Relaxed structures from a DFT study of these cases:
- tricarbonyl(trimethylenemethane)ruthenium adsorbed on a full inhibitor layer of acetic acid (bound by AcOH + OH* → C2H3O2* + H2O; 4.1 per nm²) on amorphous MoO3 with 4.1 OH per nm² (a model of molybdenum's native oxide)
- the reaction Ru(tmm)(CO)3 → Ru(tmm)(CO)2* + CO (Ru(tmm)(CO)3 = tricarbonyl(trimethylenemethane)ruthenium) at a full inhibitor layer of acetic acid (bound by AcOH + OH* → C2H3O2* + H2O; 4.1 per nm²) on amorphous MoO3 with 4.1 OH per nm² (a model of molybdenum's native oxide)
- the reaction [C2H3O2]* + Ru(tmm)(CO)3 → [C2H3O2]Ru(tmm)(CO)2* + CO (Ru(tmm)(CO)3 = tricarbonyl(trimethylenemethane)ruthenium) at a full inhibitor layer of acetic acid (bound by AcOH + OH* → C2H3O2* + H2O; 4.1 per nm²) on amorphous MoO3 with 4.1 OH per nm² (a model of molybdenum's native oxide)
- tricarbonyl(trimethylenemethane)ruthenium adsorbed on a full inhibitor layer of acetic acid (bound by AcOH + OH* → C2H3O2* + H2O; 4.1 per nm²), less one molecule per cell, on amorphous MoO3 with 4.1 OH per nm² (a model of molybdenum's native oxide)
- the reaction O-H* + Ru(tmm)(CO)3 → O-Ru(CO)3(tmm·H)* (Ru(tmm)(CO)3 = tricarbonyl(trimethylenemethane)ruthenium) at a full inhibitor layer of acetic acid (bound by AcOH + OH* → C2H3O2* + H2O; 4.1 per nm²), less one molecule per cell, on amorphous MoO3 with 4.1 OH per nm² (a model of molybdenum's native oxide)
- the reaction Ru(tmm)(CO)3 → Ru(tmm)(CO)2* + CO (Ru(tmm)(CO)3 = tricarbonyl(trimethylenemethane)ruthenium) at a full inhibitor layer of acetic acid (bound by AcOH + OH* → C2H3O2* + H2O; 4.1 per nm²), less one molecule per cell, on amorphous MoO3 with 4.1 OH per nm² (a model of molybdenum's native oxide)
- the reaction [C2H3O2]* + Ru(tmm)(CO)3 → [C2H3O2]Ru(tmm)(CO)2* + CO (Ru(tmm)(CO)3 = tricarbonyl(trimethylenemethane)ruthenium) at a full inhibitor layer of acetic acid (bound by AcOH + OH* → C2H3O2* + H2O; 4.1 per nm²), less one molecule per cell, on amorphous MoO3 with 4.1 OH per nm² (a model of molybdenum's native oxide)

They can include metastable forms and reference structures, such as a clean host or a free molecule. Learned potentials proposed many of the starting structures, and made any amorphous part.

A slab (C19H24Mo24O84Ru), relaxed in r2SCAN+rVV10 with the first 43 atoms held:
152
Lattice="13 0 0 -6.5 11.2583 0 0 0 32.5" pbc="T T F"
O -2.151 4.494 6
O -0.95 9.185 7.229
O 8.567 1.091 7.396
Mo -2.117 4.834 7.626
O -1.539 6.527 7.747
O 6.435 5.624 7.984
O 9.152 5.327 8.115
O -0.499 4.087 8.322
O 10.257 3.019 8.43
O 5.813 8.746 8.506
O 2.169 2.164 8.592
O 3.189 4.625 8.637
Mo -1.074 8.255 8.609
O 0.763 7.199 8.722
Mo 8.963 1.84 8.828
O 2.924 8.847 8.979
O 7.749 3.328 9.081
Mo 7.602 5.463 9.164
O -2.623 8.65 9.317
O 4.824 2.537 9.488
Mo 2.947 3.269 9.6
O 0.022 9.267 9.84
O 9.829 0.616 9.915
O -0.38 1.605 9.937
O 7.693 7.056 9.885
Mo 1.635 8.255 9.87
Mo -0.291 3.282 9.985
O -5.095 9.765 10.029
O 7.378 1.193 10.089
Mo 6.277 8.704 10.109
O -2.503 11.09 10.23
Mo 6.331 2.698 10.397
O 1.331 3.843 10.587
O 6.424 4.612 10.554
O -1.199 6.78 10.633
O 5.244 7.024 10.683
O 5.21 9.742 10.908
Mo -3.538 9.984 10.949
O 9.081 5.018 10.977
O -1.529 3.874 11.064
O 2.178 7.141 11.236
O 3.85 4.557 11.278
O 2.118 9.838 11.312
O 2.948 2.052 11.481
Mo 9.053 0.245 11.638
O 9.127 2.439 11.631
Mo 4.885 5.774 11.914
O 5.974 2.471 12.05
O -2.721 8.598 12.062
Mo -1.545 7.215 12.236
Mo 9.669 4.014 12.271
O -4.091 10.856 12.358
O 10.344 0.19 12.7
O 7.583 0.586 12.803
O 0.045 7.74 12.895
O -2.213 5.786 12.986
O 7.102 8.54 12.99
O 6.11 5.147 13.07
O 3.896 6.7 13.085
Mo 2.76 1.649 13.161
Mo 1.977 7.263 13.235
O 0.83 1.68 13.336
O 4.556 0.797 13.453
O 11.114 3.1 13.469
O 8.555 4.264 13.586
Mo 6.263 1.207 13.913
O 3.16 3.097 13.91
O 1.588 5.952 14.222
O 2.297 8.615 14.199
Mo -0.599 2.281 14.389
O 6.431 2.844 14.584
Mo 7.312 8.443 14.674
Mo 6.836 4.81 14.901
O 7.493 6.527 14.85
O -4.002 8.731 15.061
O 6.579 0.214 15.236
O 2.638 0.68 15.154
O 11.698 0.995 15.393
O 0.124 3.397 15.412
O 6.726 10.078 15.356
O 5.472 7.843 15.527
O 5.368 5.043 15.674
O -2.059 7 15.909
H 3.393 6.501 16.07
C 4.465 8.355 16.108
O 7.881 4.249 16.295
O 4.329 9.595 16.347
O -1.707 9.806 16.308
C 3.424 7.429 16.634
H 2.456 7.921 16.654
Mo -2.769 8.205 16.835
Mo 2.61 1.047 16.863
Mo 5.858 10.876 16.875
O 2.848 2.692 17.015
O 10.698 3.716 17.028
O 0.761 0.858 17.076
O 8.62 1.717 17.095
C -1.268 10.744 17.068
O 4.597 0.567 17.224
H 0.674 9.926 17.277
O 8.421 7.513 17.351
H 6.088 6.225 17.619
H 0.183 3.781 17.728
H 3.719 7.2 17.664
O -3.9 10.106 17.683
Mo 8.649 3.268 17.753
C -0.025 10.532 17.849
O 11.142 0.514 18.041
C 8.155 6.424 18.029
O 6.355 9.772 18.043
H 6.919 0.229 18.112
C -1.869 3.49 18.184
O 9.012 5.568 18.252
O -2.074 8.032 18.367
C 6.74 6.338 18.489
C -0.457 3.631 18.593
H 3.901 4.562 18.61
H -0.304 9.987 18.758
C -4.001 10.566 18.88
O 2.56 0.561 19.004
O 7.508 3.214 19.007
H 6.463 7.275 18.974
O 10.242 3.147 19.065
H 2.757 10.379 19.079
H -0.15 2.758 19.172
H 5.218 3.447 19.244
H 6.603 5.49 19.151
H -0.402 4.498 19.257
C 10.996 0.3 19.39
C 4.29 3.973 19.432
H 8.951 0.759 19.649
H -4.149 8.646 19.816
C 3.11 11.153 19.761
H 1.844 4.887 19.894
O 11.923 0.449 20.136
C -4.213 9.7 20.066
O 3.984 7.827 20.275
C 3.369 3.432 20.379
H -5.203 9.938 20.464
C 2.256 4.276 20.686
C 4.094 6.782 20.743
H -3.482 9.953 20.833
H 3.091 10.806 20.79
H 4.889 2.235 21.351
Ru 4.236 5.012 21.425
C 3.968 2.785 21.503
H 1.571 3.98 21.471
C 6.126 5.035 21.754
O 7.255 5.033 21.934
H 3.332 2.448 22.312
C 3.692 5.383 23.223
O 3.333 5.578 24.292

A slab (C12H18Mo24O81), relaxed in r2SCAN+rVV10 with the first 43 atoms held:
135
Lattice="13 0 0 -6.5 11.2583 0 0 0 30" pbc="T T F"
O -2.151 4.494 6
O -0.95 9.185 7.229
O 8.567 1.091 7.396
Mo -2.117 4.834 7.626
O -1.539 6.527 7.747
O 6.435 5.624 7.984
O 9.152 5.327 8.115
O -0.499 4.087 8.322
O 10.257 3.019 8.43
O 5.813 8.746 8.506
O 2.169 2.164 8.592
O 3.189 4.625 8.637
Mo -1.074 8.255 8.609
O 0.763 7.199 8.722
Mo 8.963 1.84 8.828
O 2.924 8.847 8.979
O 7.749 3.328 9.081
Mo 7.602 5.463 9.164
O -2.623 8.65 9.317
O 4.824 2.537 9.488
Mo 2.947 3.269 9.6
O 0.022 9.267 9.84
O 9.829 0.616 9.915
O -0.38 1.605 9.937
O 7.693 7.056 9.885
Mo 1.635 8.255 9.87
Mo -0.291 3.282 9.985
O -5.095 9.765 10.029
O 7.378 1.193 10.089
Mo 6.277 8.704 10.109
O -2.503 11.09 10.23
Mo 6.331 2.698 10.397
O 1.331 3.843 10.587
O 6.424 4.612 10.554
O -1.199 6.78 10.633
O 5.244 7.024 10.683
O 5.21 9.742 10.908
Mo -3.538 9.984 10.949
O 9.081 5.018 10.977
O -1.529 3.874 11.064
O 2.178 7.141 11.236
O 3.85 4.557 11.278
O 2.118 9.838 11.312
O 2.981 2.046 11.481
Mo 9.045 0.247 11.637
O 9.117 2.44 11.641
Mo 4.879 5.778 11.914
O 5.973 2.472 12.053
O -2.735 8.578 12.053
Mo -1.544 7.209 12.239
Mo 9.674 4.017 12.27
O -4.06 10.855 12.371
O 10.339 0.186 12.695
O 7.571 0.582 12.806
O 0.051 7.759 12.869
O 7.047 8.578 12.88
O -2.185 5.757 12.973
O 6.115 5.154 13.053
O 3.88 6.69 13.09
Mo 2.773 1.662 13.163
Mo 1.966 7.265 13.233
O 0.837 1.644 13.269
O 4.572 0.842 13.54
O 11.114 3.058 13.453
O 8.58 4.283 13.597
Mo 6.296 1.259 13.934
O 3.118 3.135 13.891
O 1.55 5.962 14.225
O 2.29 8.619 14.191
Mo -0.602 2.2 14.331
O 6.48 2.909 14.58
Mo 7.284 8.482 14.564
O 7.497 6.582 14.753
Mo 6.851 4.864 14.891
O -4.033 8.822 14.918
O 2.582 0.764 15.182
O 6.664 0.32 15.283
O 11.692 0.925 15.338
O 6.691 10.088 15.291
O 0.126 3.28 15.395
O 5.447 7.851 15.417
O -1.882 7.324 15.489
O 5.382 5.105 15.655
H 3.371 6.479 15.969
C 4.449 8.333 16.033
O -1.729 9.997 16.193
O 7.893 4.391 16.325
O -2.295 4.639 16.334
O 4.302 9.564 16.305
O 9.258 2.009 16.409
H 0.086 5.605 16.585
C 3.435 7.381 16.57
Mo -2.699 8.301 16.589
H 2.472 7.874 16.666
Mo 2.537 1.102 16.896
Mo 5.835 10.833 16.853
C -1.313 10.879 17.024
O 0.698 0.842 17.11
O 2.743 2.746 17.098
O 8.586 7.429 17.131
O 4.548 0.691 17.226
Mo 9.184 3.402 17.345
C -1.511 4.419 17.295
H 0.574 9.946 17.314
C -0.245 5.147 17.513
H 6.25 6.431 17.614
H 3.785 7.091 17.568
O -3.877 10.083 17.595
C -0.095 10.625 17.836
H 0.514 4.474 17.908
O 6.382 9.672 17.94
C 8.344 6.461 17.992
H 6.898 0.31 18.061
O 11.099 0.378 18.055
O -1.937 8.005 18.072
O -1.926 3.549 18.163
H -0.453 5.922 18.257
O 9.206 5.675 18.367
C 6.927 6.411 18.468
O 8.402 2.944 18.779
H -0.419 10.162 18.775
C -3.969 10.488 18.811
O 2.538 0.479 18.987
H 6.766 5.515 19.062
H 6.722 7.307 19.058
H 2.517 10.496 19.114
C 10.928 0.094 19.389
H 8.99 0.937 19.563
H -3.757 8.566 19.723
C 2.987 11.243 19.757
C -4.118 9.562 19.96
O 5.367 11.216 20.122
H -5.185 9.527 20.195
H -3.603 9.967 20.829
H 2.89 10.967 20.803

A slab (C17H22Mo24O83Ru), relaxed in r2SCAN+rVV10 with the first 43 atoms held:
147
Lattice="13 0 0 -6.5 11.2583 0 0 0 32.5" pbc="T T F"
O -2.151 4.494 6
O -0.95 9.185 7.229
O 8.567 1.091 7.396
Mo -2.117 4.834 7.626
O -1.539 6.527 7.747
O 6.435 5.624 7.984
O 9.152 5.327 8.115
O -0.499 4.087 8.322
O 10.257 3.019 8.43
O 5.813 8.746 8.506
O 2.169 2.164 8.592
O 3.189 4.625 8.637
Mo -1.074 8.255 8.609
O 0.763 7.199 8.722
Mo 8.963 1.84 8.828
O 2.924 8.847 8.979
O 7.749 3.328 9.081
Mo 7.602 5.463 9.164
O -2.623 8.65 9.317
O 4.824 2.537 9.488
Mo 2.947 3.269 9.6
O 0.022 9.267 9.84
O 9.829 0.616 9.915
O -0.38 1.605 9.937
O 7.693 7.056 9.885
Mo 1.635 8.255 9.87
Mo -0.291 3.282 9.985
O -5.095 9.765 10.029
O 7.378 1.193 10.089
Mo 6.277 8.704 10.109
O -2.503 11.09 10.23
Mo 6.331 2.698 10.397
O 1.331 3.843 10.587
O 6.424 4.612 10.554
O -1.199 6.78 10.633
O 5.244 7.024 10.683
O 5.21 9.742 10.908
Mo -3.538 9.984 10.949
O 9.081 5.018 10.977
O -1.529 3.874 11.064
O 2.178 7.141 11.236
O 3.85 4.557 11.278
O 2.118 9.838 11.312
O 3.013 2.052 11.491
Mo 9.034 0.25 11.629
O 9.092 2.44 11.632
Mo 4.874 5.78 11.912
O -2.752 8.559 12.038
O 5.967 2.465 12.053
Mo -1.541 7.203 12.247
Mo 9.682 4.007 12.263
O -4.055 10.866 12.366
O 10.32 0.198 12.695
O 7.541 0.561 12.792
O 0.072 7.767 12.833
O -2.157 5.725 12.948
O 6.108 5.136 13.046
O 6.758 8.726 13.041
O 3.883 6.689 13.09
Mo 2.787 1.69 13.177
O 0.873 1.763 13.237
Mo 1.953 7.23 13.225
O 11.096 3.022 13.434
O 4.587 0.823 13.601
O 8.599 4.291 13.6
Mo 6.308 1.261 13.942
O 3.209 3.149 13.892
O 1.531 5.855 14.114
Mo -0.609 2.172 14.323
O 2.266 8.521 14.273
O 6.508 2.931 14.571
O 7.486 6.593 14.655
Mo 7.206 8.467 14.653
O -4.095 8.95 14.745
Mo 6.859 4.849 14.859
O -1.861 7.616 15.002
O 11.82 0.744 15.158
O 2.493 0.82 15.188
O 6.748 0.388 15.315
O 0.014 3.198 15.507
O 5.393 7.774 15.487
O 5.42 5.097 15.675
O 6.705 9.942 15.687
H 3.309 6.396 15.995
H 0.462 5.757 16.058
O -1.733 10.146 16.053
O -2.036 5.129 16.186
C 4.433 8.211 16.19
Mo -2.674 8.452 16.23
O 9.93 2.565 16.266
O 7.958 4.476 16.306
O 4.31 9.415 16.572
C 3.412 7.238 16.673
O 8.556 7.564 16.837
H 2.466 7.746 16.837
Mo 2.423 1.13 16.911
H 10.359 1.23 17.024
Mo 5.736 10.837 17.038
C -1.361 10.962 16.99
O 2.675 2.767 17.144
C -1.2 5.03 17.112
C 0.141 5.638 17.09
O 4.493 0.752 17.213
O 0.615 0.907 17.192
Mo 9.489 3.885 17.268
H 0.5 9.98 17.307
O -3.874 10.088 17.488
O 10.832 0.593 17.633
H 0.073 6.617 17.571
H 3.768 6.85 17.634
H 0.843 5.023 17.653
O -1.952 7.931 17.67
H 6.292 6.246 17.754
C 8.329 6.729 17.804
C -0.204 10.605 17.848
O -1.621 4.333 18.138
H 6.773 0.25 18.22
O 5.841 3.178 18.238
O 9.166 5.896 18.177
C 6.973 6.787 18.421
O 6.181 10.005 18.433
H 6.616 7.812 18.501
O 8.993 3.156 18.696
C 5.096 3.907 18.664
H -0.588 10.037 18.703
C -3.891 10.426 18.728
O 2.541 0.405 18.966
H 0.831 2.842 19.225
H 6.984 6.286 19.386
H -3.188 8.6 19.576
C -3.848 9.43 19.828
H 11.652 1.863 19.891
H -4.86 9.041 19.961
C 0.812 3.446 20.126
C -0.356 6.393 20.178
O 0.106 7.452 20.197
Ru -1.074 4.664 20.289
H 1.725 3.974 20.372
C -1.313 2.478 20.784
H -3.54 9.907 20.754
C -2.751 5.268 20.906
C -0.083 3.078 21.173
O 9.261 5.648 21.361
H 10.935 2.279 21.536
C -0.232 4.101 22.186
H 0.643 4.669 22.476
H -0.962 3.943 22.971
